Relaxed surfaces of Sr3Rb2Si4Te4O24 (R-3)

Miller indices refer to the conventional cell with roughly a = 5.0 Å, c = 68.2 Å. A slab's termination, or an adsorbate's site, needn't be the most stable one. Unless it was free, the lattice is the bulk crystal's, which may come from another functional.

A (0001) slab (24 O, 2 Rb, 4 Si, 3 Sr and 4 Te atoms), relaxed in r2SCAN+rVV10:
37
Lattice="4.9792 0 0 -2.4896 4.3121 0 0 0 37.4999" pbc="T T F"
Rb 0 0 7.976
O 3.02 0.077 9.636
O 1.046 1.658 9.636
O 3.402 2.577 9.636
Si 2.49 1.437 10.685
Te 0 2.875 10.698
O 1.9 0.084 11.733
O 3.957 1.603 11.733
O 1.612 2.625 11.733
Sr 0 0 13.384
O 0.884 1.693 15.027
O -1.465 2.7 15.027
O 0.581 4.231 15.027
Te 2.49 1.437 16.067
Si 0 2.875 16.067
O -0.884 1.693 17.107
O 1.465 2.7 17.107
O -0.581 4.231 17.107
Sr 0 0 18.75
O 3.071 0.081 20.393
O 1.024 1.612 20.393
O 3.374 2.619 20.393
Si 2.49 1.437 21.433
Te 0 2.875 21.433
O 1.908 0.081 22.473
O 3.955 1.612 22.473
O 1.606 2.619 22.473
Sr 0 0 24.116
O 0.877 1.687 25.767
O -1.467 2.709 25.767
O 0.59 4.229 25.767
Te 2.49 1.437 26.802
Si 0 2.875 26.815
O -0.913 1.735 27.864
O 1.443 2.654 27.864
O -0.53 4.235 27.864
Rb 0 0 29.524

A (11-20) slab (120 O, 10 Rb, 20 Si, 15 Sr and 20 Te atoms), relaxed in r2SCAN+rVV10 with the first 61 atoms held:
185
Lattice="8.6243 0 0 2.8748 22.6949 0 0 0 27.9658" pbc="T T F"
O 2.955 13.58 12.014
O 8.705 1.643 12.075
O 8.542 7.016 12.084
O 2.794 18.972 12.075
O 2.619 1.643 12.377
O 5.998 7.016 12.372
O 5.442 13.58 12.409
O 8.88 18.972 12.377
O 5.924 1.643 12.517
O 2.708 7.016 12.514
O 8.852 13.58 12.547
O 5.575 18.972 12.518
O 6.959 9.115 12.929
O 1.612 3.723 12.959
O 4.478 15.679 12.962
O 9.887 21.052 12.959
O 6.931 3.723 13.099
O 1.745 9.115 13.068
O 9.813 15.679 13.104
O 4.568 21.052 13.099
O 4.393 3.723 13.402
O 7.269 15.679 13.392
O 7.106 21.052 13.401
O 4.232 9.115 13.462
Sr 0 0 13.983
Te 2.875 2.683 13.983
Si 5.75 2.683 13.983
Sr 8.624 5.366 13.983
Si 2.875 8.059 13.983
Te 5.75 8.055 13.983
Rb 8.624 10.8 13.983
Rb 2.875 11.895 13.983
Te 5.75 14.64 13.983
Si 8.624 14.636 13.983
Sr 2.875 17.329 13.983
Si 5.75 20.012 13.983
Te 8.624 20.012 13.983
O 7.267 13.58 14.504
O 4.393 1.643 14.565
O 4.23 7.016 14.573
O 7.106 18.972 14.564
O 6.931 1.643 14.867
O 1.686 7.016 14.861
O 9.754 13.58 14.898
O 4.568 18.972 14.867
O 1.612 1.643 15.007
O 7.021 7.016 15.004
O 4.54 13.58 15.037
O 9.887 18.972 15.007
O 5.924 3.723 15.448
O 2.647 9.115 15.419
O 5.575 21.052 15.448
O 8.791 15.679 15.452
O 2.619 3.723 15.588
O 6.057 9.115 15.557
O 5.501 15.679 15.594
O 8.88 21.052 15.589
O 8.705 3.723 15.891
O 2.957 15.679 15.882
O 2.794 21.052 15.891
O 8.544 9.115 15.952
Rb 8.847 8.403 6.042
O 6.695 7.948 7.527
O 2.047 7.923 7.672
Rb 2.733 13.492 7.739
O 1.684 3.518 7.867
O 4.589 15.653 7.894
O 9.802 20.933 7.887
O 6.883 3.594 8.093
O 9.742 15.676 8.075
O 4.637 20.995 8.097
O 4.255 9.138 8.491
O 4.381 4.128 8.649
O 7.123 21.565 8.746
Sr 8.523 5.23 8.918
O 7.347 13.924 8.891
O 7.259 16.299 8.856
Sr 3 22.579 8.924
Si 2.858 7.983 9.015
Te 5.702 8.05 9.036
Te 2.926 2.987 9.065
Si 5.76 3.09 9.072
Te 5.817 15.081 9.105
Si 8.643 15.17 9.104
Sr 2.75 17.32 9.066
Te 8.57 20.38 9.085
Si 5.742 20.479 9.09
O 4.471 1.822 9.212
O 7.023 19.222 9.174
O 4.208 6.92 9.432
O 6.857 1.661 9.917
O 4.696 13.727 9.939
O 9.624 13.75 9.871
O 4.637 19.037 9.904
O 1.756 1.681 9.989
O 1.737 6.848 9.993
O 9.734 19.062 9.986
O 6.94 6.947 10.061
O 2.589 9.064 10.335
O 5.923 3.814 10.616
O 6.081 9.132 10.55
O 8.866 15.88 10.643
O 5.556 21.179 10.636
O 2.617 3.793 10.735
Rb 7.589 11.775 10.731
O 5.479 15.826 10.788
O 8.89 21.164 10.759
O 8.716 3.698 10.886
O 8.539 9.064 10.891
O 2.971 15.661 10.878
O 2.785 21.041 10.895
Rb 4.198 11.004 11.093
Sr 4.319 0.177 11.35
Sr 7.19 17.466 11.44
Si 1.437 2.678 11.505
Te 7.191 2.667 11.498
Sr 4.299 5.457 11.52
Te 1.428 8.032 11.476
Si 7.203 8.049 11.499
Si 4.323 14.636 11.534
Te 10.065 14.632 11.52
Te 4.308 20.005 11.511
Si 10.06 20.025 11.521
Si 1.439 2.669 16.445
Te 1.434 8.063 16.446
Si 7.176 8.059 16.432
Sr 7.2 17.238 16.446
Te 7.191 2.69 16.455
Sr 4.309 5.229 16.525
Si 4.296 14.646 16.467
Te 10.071 14.663 16.49
Te 4.308 20.028 16.468
Si 10.062 20.016 16.461
Sr 7.18 22.518 16.616
Rb 7.301 11.691 16.872
O 8.714 1.654 17.071
O 8.529 7.034 17.088
O 2.96 13.63 17.075
O 2.783 18.997 17.08
O 2.609 1.53 17.207
O 6.02 6.868 17.177
Rb 3.91 10.92 17.235
O 8.882 18.902 17.231
O 5.943 1.516 17.33
O 2.633 6.815 17.323
O 5.576 18.881 17.35
O 5.419 13.562 17.415
O 8.91 13.631 17.63
O 4.559 15.748 17.905
O 1.765 3.633 17.98
O 6.803 8.967 18.027
O 9.762 15.847 17.973
O 4.642 21.034 18.049
O 9.743 21.014 17.977
O 6.862 3.658 18.062
O 1.875 8.945 18.095
O 7.291 15.775 18.534
O 4.476 3.473 18.792
O 7.028 20.873 18.753
Si 5.758 2.216 18.876
Te 2.929 2.315 18.881
Sr 8.749 5.375 18.9
Si 2.856 7.525 18.862
Te 5.682 7.614 18.86
Te 5.797 14.644 18.929
Si 5.739 19.604 18.893
Te 8.573 19.708 18.901
Sr 8.499 0.116 19.042
Si 8.641 14.712 18.951
Sr 2.976 17.465 19.048
O 4.24 6.396 19.11
O 4.152 8.771 19.075
O 4.376 1.129 19.22
O 7.118 18.567 19.317
O 7.244 13.556 19.475
O 6.862 1.7 19.869
O 1.757 7.019 19.89
O 4.616 19.101 19.872
O 1.697 1.762 20.079
O 6.91 7.042 20.072
O 9.815 19.176 20.099
Rb 8.766 9.203 20.226
O 9.452 14.772 20.294
O 4.804 14.747 20.439
Rb 2.652 14.292 21.924

A (11-26) slab (120 O, 10 Rb, 20 Si, 15 Sr and 20 Te atoms), relaxed in r2SCAN+rVV10 with the first 67 atoms held:
185
Lattice="8.6243 0 0 2.8748 23.2347 0 0 0 28.6422" pbc="T T F"
Rb 7.187 11.085 12.007
O 4.393 2.694 12.119
O 9.887 18.312 12.092
O 2.957 14.908 12.241
Te 2.875 1.553 12.464
Si 5.75 1.554 12.464
Si 4.312 13.763 12.594
Te 10.062 13.766 12.595
O 4.393 0.413 12.81
O 6.959 8.062 12.814
O 1.745 8.033 12.949
O 2.955 12.619 12.876
Sr 8.624 4.174 13.039
O 5.575 20.249 12.969
O 6.931 0.348 13.105
O 8.88 20.219 13.106
O 1.612 0.318 13.242
Sr 7.187 16.393 13.171
O 4.232 7.948 13.334
O 5.442 12.534 13.262
O 8.852 12.505 13.397
O 2.794 20.154 13.401
Si 2.875 6.804 13.616
Te 5.75 6.801 13.616
Te 4.312 19.014 13.746
Si 10.062 19.013 13.746
O 4.23 5.659 13.97
O 5.924 2.255 14.118
O 2.794 17.873 14.091
Rb 8.624 9.482 14.204
O 2.619 2.225 14.255
O 1.686 5.597 14.251
O 4.478 14.467 14.252
Sr 7.187 21.634 14.321
O 7.021 5.567 14.39
Rb 2.875 10.552 14.438
O 9.813 14.436 14.391
O 8.88 17.808 14.387
O 5.575 17.778 14.524
O 8.705 2.16 14.551
O 7.269 14.374 14.673
Si 1.437 1.02 14.896
Te 7.187 1.02 14.896
Te 5.75 13.232 15.027
Si 8.624 13.229 15.026
O 2.647 7.529 15.245
O 2.956 23.114 15.241
O 7.267 12.085 15.308
O 6.057 7.499 15.381
O 9.887 19.715 15.4
Sr 4.312 3.64 15.471
O 4.568 19.685 15.537
O 5.494 23.05 15.537
Sr 2.875 15.86 15.603
O 9.754 12.001 15.693
O 8.799 23.02 15.674
O 8.544 7.415 15.766
O 4.54 11.971 15.829
O 7.106 19.62 15.833
Te 1.437 6.268 16.047
Si 7.187 6.271 16.048
Si 5.75 18.48 16.178
Te 8.624 18.48 16.178
O 8.542 5.126 16.401
O 7.106 17.34 16.523
O 1.612 1.722 16.55
Rb 4.312 8.948 16.636
O 6.704 8.103 7.314
O 1.871 7.396 7.546
Rb 8.933 9.523 8.03
O 5.451 21.321 8
O 9.02 21.169 8.15
Sr 9.043 5.235 8.243
O 4.128 8.708 8.363
Rb 2.715 13.426 8.581
Si 2.889 7.467 8.76
Te 5.707 7.696 8.758
O 2.769 19.244 8.787
O 6.044 3.106 8.949
O 4.289 6.391 8.876
O 2.806 21.611 9.034
O 2.241 3.195 9.052
Te 4.288 20.426 9.054
Si 10.06 20.436 9.08
O 4.588 15.335 9.159
Sr 7.366 22.404 9.213
O 9.691 15.306 9.362
O 7.028 6.497 9.526
O 9.125 18.919 9.601
O 1.927 6.168 9.704
O 5.38 18.968 9.662
O 8.589 3.586 10.02
O 7.309 13.422 9.986
O 8.733 1.207 10.064
Te 7.163 2.328 10.138
Si 1.422 2.387 10.15
O 2.517 8.418 10.163
O 7.25 15.797 10.22
Te 5.797 14.597 10.288
Si 8.612 14.637 10.313
Sr 2.589 17.059 10.342
O 6.022 8.516 10.435
Sr 3.97 4.494 10.452
O 2.541 1.023 10.633
O 8.537 8.366 10.749
O 9.797 20.919 10.728
O 5.998 0.912 10.76
O 9.646 13.142 10.826
O 4.639 13.134 10.887
O 7.091 20.669 10.932
O 4.601 20.886 10.86
Te 1.418 7.239 11.235
Si 7.168 7.272 11.195
Rb 3.988 10.333 11.237
Si 5.719 19.538 11.317
Te 8.595 19.52 11.32
O 8.506 6.167 11.63
O 7.06 18.417 11.679
O 1.689 2.946 11.755
O 5.95 6.132 11.797
O 6.888 2.815 11.926
O 4.506 18.355 11.943
Sr 2.848 22.239 11.861
O 2.735 6.087 12.031
O 8.814 15.082 11.958
O 5.481 15.014 12.094
O 6.018 5.02 16.548
O 8.764 13.947 16.612
O 6.993 1.679 16.699
O 2.685 4.952 16.684
O 4.611 17.219 16.716
O 5.549 13.902 16.846
Sr 2.902 21.029 16.781
O 9.811 17.088 16.888
O 4.439 1.617 16.963
O 2.993 13.866 17.012
Te 2.904 0.514 17.322
Si 5.78 0.495 17.325
Rb 7.511 9.701 17.405
Si 4.331 12.761 17.447
Te 10.081 12.795 17.407
O 7.283 22.599 17.71
O 1.853 6.892 17.816
O 6.86 6.9 17.755
O 9.773 22.382 17.782
O 2.962 11.668 17.893
O 5.501 19.121 17.882
O 4.577 22.349 17.915
O 8.958 19.01 18.009
O 5.477 11.517 18.207
Sr 7.529 15.54 18.19
Sr 8.91 2.974 18.3
Si 2.887 5.396 18.329
O 4.249 4.236 18.422
Te 5.702 5.437 18.354
O 8.982 11.616 18.479
Si 10.077 17.646 18.492
Te 4.336 17.706 18.504
O 2.91 16.447 18.623
O 2.766 18.826 18.578
O 4.19 6.612 18.656
O 9.572 13.865 18.938
O 2.374 1.114 19.041
O 6.119 1.065 18.981
O 4.472 13.536 19.116
O 1.808 4.728 19.28
Sr 7.007 20.864 19.429
O 6.911 4.699 19.483
O 9.258 16.839 19.59
O 2.944 21.658 19.608
Si 4.313 22.832 19.562
Te 10.086 22.842 19.588
O 5.455 16.928 19.693
O 7.21 13.642 19.766
O 0.106 0.789 19.855
Te 5.792 12.337 19.885
Si 8.61 12.567 19.882
Rb 8.784 6.607 20.061
O 7.371 11.325 20.28
Sr 2.456 14.799 20.4
O 5.353 22.099 20.492
Rb 2.566 10.51 20.612
O 8.923 21.947 20.643
O 9.628 12.638 21.096
O 4.795 11.931 21.328

A (1 0 -1 10) slab (72 O, 6 Rb, 12 Si, 9 Sr and 12 Te atoms), relaxed in r2SCAN+rVV10 with the first 42 atoms held:
111
Lattice="4.9792 0 0 0 26.8638 0 0 0 27.4772" pbc="T T F"
O 0.878 13.431 11.641
O 3.955 3.266 11.774
O 3.959 23.87 11.932
O 1.969 16.149 12.009
Si 2.49 2.294 12.183
O 0.582 7.443 12.228
O 3.405 21.581 12.241
Sr 0 26.122 12.404
O 1.606 3.805 12.625
O 1.606 10.149 12.614
Si 2.49 23.078 12.63
O 1.024 1.509 12.887
Te 0 9.134 12.955
O 1.054 22.063 13.003
O 3.08 14.377 13.134
Sr 2.49 6.098 13.176
O 1.899 24.684 13.217
O 3.926 16.997 13.348
Te 0 3.063 13.397
O 3.955 10.688 13.465
O 3.374 2.048 13.737
O 3.373 8.392 13.727
Si 2.49 15.983 13.721
Sr 0 12.939 13.948
O 4.398 4.754 14.123
O 1.574 17.48 14.11
Si 2.49 9.903 14.169
O 3.01 22.911 14.342
O 1.021 15.191 14.42
O 1.024 8.931 14.578
Rb 2.49 19.837 14.683
O 4.101 25.63 14.711
O 1.908 11.507 14.758
Te 0 16.749 14.937
Te 2.49 24.619 15.057
O 0.581 2.997 15.236
O 3.368 15.738 15.284
Rb 0 21.531 15.311
O 1.465 5.573 15.416
O 1.469 26.177 15.575
O 4.459 18.456 15.652
Si 0 4.601 15.826
O 0.411 25.37 7.904
O 1.44 0.88 8.225
O 1.408 21.533 8.237
O 2.831 5.189 8.559
Rb 0.34 16.955 8.565
Sr 2.236 23.773 8.647
O 4.48 19.546 8.687
Si 0.08 26.656 8.786
O 4.136 1.356 8.917
O 4.05 7.743 9.004
Si 0.24 20.885 9.086
O 0.298 12.275 9.277
O 3.513 25.984 9.448
Sr 4.946 3.69 9.489
Te 2.509 6.728 9.483
O 4.301 22.299 9.605
O 1.443 14.598 9.652
Te 2.516 0.719 9.764
O 1.455 8.319 9.754
O 0.825 6.049 10.154
Sr 2.111 10.917 10.208
Si 0.021 13.568 10.19
O 4.068 15.041 10.252
O 0.939 26.582 10.277
O 1.933 2.461 10.469
Si 4.958 7.609 10.53
O 0.663 20.629 10.749
O 3.459 12.844 10.929
O 3.512 6.605 11.065
O 4.409 9.204 11.098
Rb 3.013 18.922 11.13
O 1.589 23.35 11.062
Te 2.492 14.482 11.255
Te 4.978 22.308 11.437
O 3.107 0.746 11.613
O 3.034 9.716 15.887
O 0.899 23.898 15.853
Sr 2.45 1.535 16.013
O 4.009 12.514 16.146
Si 0.006 25.348 16.242
O 4.124 6.113 16.266
O 3.524 3.835 16.603
Te 2.451 11.438 16.602
O 3.523 24.443 16.682
O 4.406 0.196 16.789
Sr 0.036 8.467 16.821
O 0.61 16.683 16.791
Te 2.458 5.397 16.98
O 1.437 13.02 16.955
O 1.407 19.371 17.051
Si 4.972 18.234 17.344
O 0.91 4.355 17.391
O 0.823 10.792 17.442
Sr 2.764 14.985 17.545
Si 4.877 12.349 17.626
O 2.144 6.914 17.939
O 4.06 19.719 17.855
O 0.565 25.278 17.963
O 3.517 11.243 18.142
O 3.501 17.382 18.104
O 1.879 0.929 18.457
O 4.563 13.613 18.543
Te 2.474 18.905 18.522
Te 0.211 0.177 18.581
O 0.857 17.961 18.919
Rb 2.846 24.44 19.266
O 2.548 19.674 20.187
O 4.59 26.533 20.232
Rb 0.037 19.122 21.212

A (2-1-13) slab (120 O, 10 Rb, 20 Si, 15 Sr and 20 Te atoms), relaxed in r2SCAN+rVV10 with the first 77 atoms held:
185
Lattice="8.6243 0 0 -1.4374 22.831 0 0 0 29.5072" pbc="T T F"
O 5.924 2.016 12.247
Si 0 15.092 12.287
Te 5.75 15.095 12.287
O 4.232 9.547 12.372
O 7.106 19.465 12.392
O 1.612 4.132 12.459
O 6.931 4.147 12.599
Rb 2.875 12.367 12.586
Rb 0 11.278 12.706
O 4.568 19.498 12.693
O 1.263 19.514 12.833
O 4.393 4.18 12.9
O 7.267 14.098 12.92
Si 2.875 8.553 13.005
Te 5.75 8.55 13.005
O 5.575 21.629 13.044
O 0.255 21.644 13.184
Sr 0 5.877 13.298
O 1.13 14.141 13.312
O 4.54 14.156 13.45
O 2.794 21.677 13.484
Te 2.875 3.21 13.591
Si 5.75 3.21 13.591
O 0.166 16.289 13.634
O 4.23 7.581 13.705
O 5.501 16.304 13.775
Sr 0 0.543 13.883
O 1.686 7.613 13.991
O 7.021 7.628 14.133
O 2.957 16.336 14.061
Si 1.437 20.707 14.176
Te 4.312 20.707 14.176
O 4.393 2.24 14.282
O 2.647 9.761 14.317
O 6.057 9.776 14.454
Sr 7.187 18.04 14.468
O 6.931 2.273 14.583
O 1.612 2.288 14.722
O -0.08 9.819 14.847
Te 1.437 15.367 14.762
Si 4.312 15.363 14.762
O 5.924 4.403 14.934
O 2.794 19.737 14.867
O 2.619 4.419 15.073
Rb 7.187 12.638 15.061
Rb 4.312 11.55 15.18
O 0.256 19.77 15.168
O 5.575 19.785 15.307
O 0.081 4.452 15.374
O 2.955 14.37 15.395
Te 1.437 8.822 15.48
Si 7.187 8.825 15.479
O 1.263 21.9 15.519
O 4.568 21.916 15.659
Sr 4.312 6.148 15.773
O 5.442 14.413 15.787
O 0.228 14.428 15.925
O 7.106 21.949 15.959
Si 1.437 3.481 16.065
Te 7.187 3.481 16.066
O 4.478 16.56 16.108
O -0.082 7.853 16.18
O 1.189 16.576 16.25
Sr 4.312 0.814 16.358
O 5.998 7.884 16.466
O 7.269 16.607 16.536
O 2.708 7.9 16.608
Te 0 20.979 16.651
Si 5.75 20.978 16.651
O 0.081 2.511 16.757
O 6.959 10.032 16.791
O 1.745 10.047 16.929
Sr 2.875 18.312 16.943
O 2.619 2.544 17.057
O 5.924 2.559 17.197
Si 0 15.635 17.237
Te 5.75 15.638 17.236
O 4.785 3.334 7.82
O 5.472 20.92 8.022
O 0.33 20.937 8.182
Te 2.817 2.657 8.6
O 0.271 15.67 8.596
Rb 7.081 13.498 8.691
O 2.786 21.581 8.721
O 5.429 15.697 8.756
Sr -1.309 22.493 8.869
Si 5.518 2.672 9.075
O 2.44 8.105 9.102
O 6.235 7.991 9.308
Te 4.238 20.502 9.28
Si 1.417 20.559 9.263
Rb 4.507 9.917 9.389
O 2.953 16.387 9.424
O 4.24 1.68 9.511
O 6.876 1.805 9.476
Sr 7.044 17.437 9.537
O 2.711 19.351 9.558
O 1.526 1.739 9.727
O 3.029 14.042 9.849
Si 4.331 15.307 9.841
O -0.106 9.241 9.869
Te 1.51 15.229 9.854
O 2.64 3.897 10.022
O 5.852 3.887 10.149
O 0.311 19.283 10.225
O 5.435 19.325 10.312
O 0.083 3.883 10.414
Te 1.37 8.276 10.544
Si 7.174 8.186 10.551
O 1.219 21.495 10.685
O 5.316 14.02 10.761
O 4.568 21.509 10.83
Sr 4.35 5.79 10.888
O 0.37 14.003 10.85
O -0.093 7.141 11.044
O 7.091 21.387 11.005
Si 1.424 2.944 11.115
Te 7.242 2.962 11.174
O 4.549 16.229 11.273
O 1.171 16.184 11.431
O 7.282 16.043 11.536
Sr 4.259 0.314 11.607
O 6.116 7.182 11.704
O 2.622 7.319 11.7
O 6.885 9.445 11.715
Te -0.007 20.419 11.725
Si 5.744 20.445 11.732
O 0.079 1.919 11.801
O 1.783 9.535 11.9
Sr 2.88 17.846 12.017
O 2.604 2.025 12.057
O 1.565 4.644 17.37
O 6.858 4.763 17.411
O 4.21 10.098 17.419
O 7.101 20.018 17.354
O 4.575 19.97 17.528
O 1.268 19.955 17.643
O 4.357 4.77 17.808
Si 2.843 9.044 17.942
O 7.274 14.682 17.927
Te 5.751 9.055 17.952
O 5.454 22.135 18.018
O 0.334 22.143 18.105
Rb 3.029 12.65 18.187
O 1.124 14.669 18.288
Si 5.635 3.82 18.451
Rb -0.365 11.882 18.462
O 4.588 14.762 18.489
O 0.248 16.893 18.531
O 5.452 16.995 18.573
Te 2.788 3.762 18.657
O 1.625 7.923 18.728
O 4.208 8.093 18.663
Sr 0.121 1.128 18.764
Sr -0.008 5.812 18.847
O 2.718 22.118 18.81
O 6.962 7.865 18.927
O 2.981 17.007 19.139
Si 1.432 20.857 19.102
Te 4.264 20.983 19.091
O 4.405 2.876 19.242
O 2.47 10.062 19.438
O 1.557 2.716 19.549
O 6.205 10.081 19.5
Sr 7.271 18.706 19.518
O 6.901 3.44 19.586
O 2.812 19.877 19.614
Te 1.496 15.92 19.671
Si 4.339 16.006 19.675
O 6.243 4.791 19.833
O 2.58 5.213 19.821
O 0.305 20.436 20.115
O 2.95 14.919 20.345
O 5.497 20.564 20.339
Te 1.373 8.743 20.377
Si 7.183 8.686 20.403
Sr 4.505 6.495 20.502
O -0.148 9.921 20.498
O -0.073 7.559 20.794
O 5.156 16.233 20.997
O 0.492 16.186 21.153
O 6.083 8.312 21.476
O 2.601 8.321 21.643
Rb 4.452 10.405 21.637
Rb 6.961 15.738 22.656

A (11-23) slab (120 O, 10 Rb, 20 Si, 15 Sr and 20 Te atoms), relaxed in r2SCAN+rVV10 with the first 76 atoms held:
185
Lattice="8.6243 0 0 -1.4374 22.831 0 0 0 29.5245" pbc="T T F"
O 5.575 17.933 12.234
O 4.478 14.611 12.317
O 4.393 0.484 12.379
Si 2.875 6.925 12.501
Te 5.75 6.921 12.5
O 1.189 14.596 12.459
O 6.931 0.451 12.68
O 7.269 14.564 12.745
O 1.612 0.436 12.819
Rb 0 9.65 12.8
Rb 2.875 10.738 12.919
O 1.263 19.952 12.9
O 4.23 5.824 12.974
O 4.568 19.937 13.039
Si 0 13.463 13.218
Te 5.75 13.466 13.218
O 1.686 5.792 13.26
O 7.106 19.904 13.339
O 7.021 5.777 13.402
O 5.924 2.455 13.485
Sr 2.875 16.14 13.512
O 2.619 2.439 13.624
O 7.267 12.356 13.62
Te 0 18.807 13.804
Si 5.75 18.807 13.804
O 0.081 2.406 13.925
O 2.647 7.818 14.043
O 1.13 12.313 14.013
Sr 2.875 21.474 14.097
O 6.057 7.803 14.181
O 4.54 12.298 14.15
O 7.106 17.71 14.269
Si 1.437 1.31 14.389
Te 7.187 1.309 14.389
O -0.08 7.76 14.573
O 4.568 17.677 14.57
Sr 4.312 3.976 14.682
O 1.263 17.661 14.709
O 0.166 14.34 14.792
O 0.081 0.212 14.854
O 5.501 14.324 14.933
Te 1.437 6.65 14.975
Si 7.187 6.653 14.976
O 2.619 0.179 15.154
O 2.957 14.293 15.22
O 5.924 0.164 15.294
Rb 4.312 9.378 15.274
O -0.082 5.552 15.449
Rb 7.187 10.467 15.394
O 5.575 19.681 15.374
O 0.255 19.665 15.514
O 5.998 5.521 15.735
Te 1.437 13.195 15.693
Si 4.312 13.192 15.693
O 2.794 19.632 15.814
O 2.708 5.505 15.876
O 1.612 2.183 15.959
Sr 7.187 15.869 15.986
O 6.931 2.168 16.099
O 2.955 12.084 16.095
Si 1.437 18.535 16.279
Te 4.312 18.535 16.279
O 4.393 2.135 16.4
O 6.959 7.547 16.518
O 5.442 12.041 16.487
O 0.228 12.026 16.625
Sr 7.187 21.202 16.572
O 1.745 7.532 16.656
O 2.794 17.438 16.743
Te 2.875 1.038 16.864
Si 5.75 1.038 16.864
O 4.232 7.489 17.048
O 0.256 17.405 17.044
Sr 0 3.705 17.157
O 5.575 17.39 17.184
O 4.478 14.068 17.267
O 1.159 20.452 7.863
O 4.693 20.359 8.052
O 5.996 2.864 8.408
O 2.424 7.39 8.607
O 2.539 2.928 8.658
O 6.288 7.456 8.801
O 7.079 18.481 8.842
O 7.134 20.859 8.841
Sr 3.042 21.757 8.935
Te -0.012 19.668 8.988
Si 5.758 19.718 9.015
Rb 4.421 9.171 9.063
O 0.049 3.381 9.336
Rb 7.093 12.308 9.354
O 0.146 1.012 9.493
Te 7.223 2.174 9.532
Sr 4.21 4.431 9.507
O 0.285 14.386 9.522
Si 1.437 2.276 9.568
O -0.052 8.409 9.714
O 4.819 18.244 9.701
O 5.415 14.419 9.759
O 1.077 18.287 9.763
Te 1.382 7.231 10.064
Si 7.18 7.236 10.06
O 2.509 0.773 10.221
O 6.072 0.765 10.302
O -0.125 6.083 10.308
O 2.956 15.01 10.461
Sr 6.75 16.401 10.501
O 5.518 20.352 10.616
O 3.013 12.635 10.672
O 0.274 20.314 10.743
Te 1.493 13.856 10.758
Si 4.317 13.884 10.774
O 2.779 20.14 10.829
O 6.063 5.944 10.892
O 2.608 5.996 10.964
O 1.598 2.805 11.196
O 6.914 2.771 11.294
Si 1.407 19.046 11.333
Te 4.289 19.053 11.331
O 4.397 2.663 11.414
Sr 7.195 21.94 11.371
O 6.923 8.103 11.548
O 5.357 12.548 11.57
O 0.324 12.551 11.634
O 1.781 8.105 11.713
O 2.762 17.978 11.822
Te 2.878 1.564 11.903
Si 5.742 1.571 11.907
O 4.228 8.016 12.04
Sr -0.03 4.342 12.14
O 0.217 17.932 12.113
Si 2.871 6.389 17.404
Te 5.744 6.394 17.423
O 1.248 14.046 17.443
O 2.968 22.798 17.392
O 5.473 22.664 17.533
O 7.314 14.037 17.638
O 0.214 22.619 17.664
O 1.201 19.425 17.929
O 4.214 5.314 17.974
O 4.593 19.36 18.048
O 1.72 5.166 18.058
Si 0.033 12.978 18.145
Te 5.783 12.99 18.126
O 6.941 5.085 18.191
Rb 3.109 10.046 18.249
Rb -0.184 9.027 18.282
O 6.071 1.862 18.488
O 2.559 1.854 18.572
Sr 3.231 15.85 18.618
O 7.293 11.929 18.731
Te -0.003 18.139 18.74
Si 5.728 18.095 18.726
O 7.052 19.276 18.679
O 2.485 7.179 19.11
O 1.164 11.825 19.068
O 7.184 16.927 19.071
O 6.182 7.131 19.157
Sr 2.756 21.156 19.214
Si 1.463 0.398 19.254
Te 7.255 0.485 19.26
O 0.171 1.655 19.253
O 4.681 11.934 19.327
O -1.359 22.121 19.53
Sr 4.429 3.442 19.562
O 5.309 14.211 19.571
O 0.188 13.946 19.736
Si 7.163 5.646 19.788
Te 1.371 5.745 19.805
O 4.842 17.393 19.844
O -0.072 4.517 19.927
O 1.11 17.523 20.028
O -0.166 6.882 20.124
O 1.117 22.62 20.215
O 2.926 14.11 20.373
O 4.583 22.656 20.405
Te 1.5 12.837 20.633
Si 4.325 13.046 20.617
O 6.069 5.025 20.757
Sr 6.887 15.277 20.86
O 2.588 5.036 20.951
O 3.061 11.864 21.149
Rb 4.448 7.05 21.353
Rb 6.887 11.123 21.629
O 5.319 13.222 21.843
O 0.49 12.624 22.113
